Relaxed surfaces of NbMo6N4 (C2/m)

Miller indices refer to the conventional cell with roughly a = 9.3 Å, b = 4.2 Å, c = 6.7 Å, beta = 100.2°. A slab's termination, or an adsorbate's site, needn't be the most stable one. Unless it was free, the lattice is the bulk crystal's, which may come from another functional.

A (20-3) slab (30 Mo, 20 N and 5 Nb atoms), relaxed in r2SCAN:
55
Lattice="4.2295 0 0 2.1147 14.3334 0 0 0 23.6772" pbc="T T F"
N 4.229 1.58 7.268
N 2.115 3.874 7.443
N 2.115 8.006 7.42
N 4.229 10.207 7.447
Mo 2.115 1.712 7.613
Nb 2.115 5.93 7.679
Mo 4.229 8.092 7.73
Mo 2.115 10.065 7.696
Mo 4.229 12.245 7.7
Mo 2.115 13.941 7.709
Mo 4.229 3.655 7.762
Mo 4.229 14.295 9.555
Nb 4.229 1.825 9.692
Mo 2.115 3.718 9.728
N 4.229 4.091 9.725
N 2.115 5.902 9.7
Mo 4.229 6.186 9.668
Mo 2.115 8.086 9.684
Mo 4.229 9.966 9.689
Mo 2.115 11.844 9.72
N 4.229 12.091 9.684
N 2.115 14.014 9.745
Mo 2.115 10.088 11.649
N 4.229 1.834 11.844
Mo 2.115 1.962 11.833
Mo 4.229 3.96 11.843
Mo 2.115 5.777 11.834
Mo 4.229 7.775 11.844
N 2.115 7.904 11.833
Nb 4.229 12.036 11.839
N 4.229 14.192 11.797
N 4.229 9.879 11.88
Mo 2.115 13.984 12.028
Mo 4.229 6.019 13.95
N 2.115 10.057 13.932
Mo 4.229 1.651 13.993
Mo 2.115 3.551 14.009
N 4.229 3.835 13.978
N 2.115 5.647 13.952
Nb 2.115 7.912 13.985
N 4.229 11.98 13.993
Mo 2.115 12.227 13.957
Mo 4.229 14.105 13.988
Mo 4.229 9.776 14.122
Mo 2.115 1.646 15.948
Mo 2.115 6.083 15.915
Nb 4.229 3.807 15.998
Mo 2.115 10.13 15.968
Mo 4.229 11.826 15.977
Mo 2.115 14.006 15.981
Mo 4.229 8.026 16.064
N 4.229 5.864 16.234
N 4.229 13.864 16.231
N 4.229 1.731 16.257
N 2.115 8.157 16.409

A (010) slab (30 Mo, 20 N and 5 Nb atoms), relaxed in r2SCAN:
55
Lattice="6.6689 0 0 1.7809 9.1764 0 0 0 23.2389" pbc="T T F"
N 5.976 2.082 7.196
N 2.474 7.095 7.196
N 2.011 0.759 7.282
N 6.439 8.418 7.282
Nb 0 0 7.41
Mo 4.038 1.257 7.526
Mo 1.437 2.849 7.487
Mo 5.492 4.077 7.51
Mo 2.957 5.099 7.51
Mo 7.013 6.328 7.487
Mo 4.411 7.92 7.526
Mo 5.96 1.83 9.435
Mo 2.489 7.346 9.435
Mo 2.071 0.524 9.482
N 1.394 2.494 9.479
N 5.461 3.939 9.501
Nb 0.89 4.588 9.503
N 2.989 5.237 9.501
N 7.056 6.682 9.479
Mo 6.379 8.652 9.482
Mo 3.5 3.115 9.559
Mo 4.95 6.061 9.559
Nb 0 0 11.619
N 2.048 0.666 11.619
Mo 4.032 1.396 11.619
N 6.119 2.081 11.619
Mo 1.575 2.764 11.619
Mo 5.447 4.06 11.619
Mo 3.003 5.117 11.619
Mo 6.875 6.412 11.619
N 2.331 7.096 11.619
Mo 4.418 7.781 11.619
N 6.402 8.51 11.619
Mo 3.5 3.115 13.68
N 5.461 3.939 13.738
Nb 0.89 4.588 13.736
N 2.989 5.237 13.738
Mo 4.95 6.061 13.68
Mo 2.071 0.524 13.757
Mo 5.96 1.83 13.804
N 1.394 2.494 13.76
N 7.056 6.682 13.76
Mo 2.489 7.346 13.804
Mo 6.379 8.652 13.757
Mo 4.038 1.257 15.713
Mo 5.492 4.077 15.729
Mo 2.957 5.099 15.729
Mo 4.411 7.92 15.713
Nb 0 0 15.829
Mo 1.437 2.849 15.752
Mo 7.013 6.328 15.752
N 2.011 0.759 15.957
N 5.976 2.082 16.043
N 2.474 7.095 16.043
N 6.439 8.418 15.957

A (100) slab (18 Mo, 12 N and 3 Nb atoms), relaxed in r2SCAN:
33
Lattice="4.2295 0 0 0 6.6689 0 0 0 28.1516" pbc="T T F"
N 0 1.019 7.4
Mo 2.115 1.012 7.654
Mo 0 2.811 8.372
N 0 4.78 8.695
Mo 2.115 4.878 9.027
Nb 0 0.063 9.361
Mo 2.115 2.113 9.956
N 0 2.054 10.238
Mo 0 4.096 10.781
Mo 2.115 5.952 11.279
N 0 6.166 11.491
N 2.115 1.437 11.994
Mo 0 1.6 12.322
Mo 2.115 3.525 12.65
N 2.115 5.481 13.447
Mo 0 5.493 13.541
Nb 2.115 0.89 14.076
Mo 0 2.957 14.611
N 2.115 2.969 14.705
Mo 2.115 4.925 15.501
Mo 0 0.181 15.83
N 2.115 0.344 16.158
N 0 2.283 16.661
Mo 2.115 2.498 16.872
Mo 0 4.354 17.37
N 0 6.396 17.914
Mo 2.115 6.337 18.196
Nb 0 1.718 18.791
Mo 2.115 3.572 19.125
N 0 3.67 19.457
Mo 0 5.639 19.779
Mo 2.115 0.769 20.498
N 0 0.762 20.751
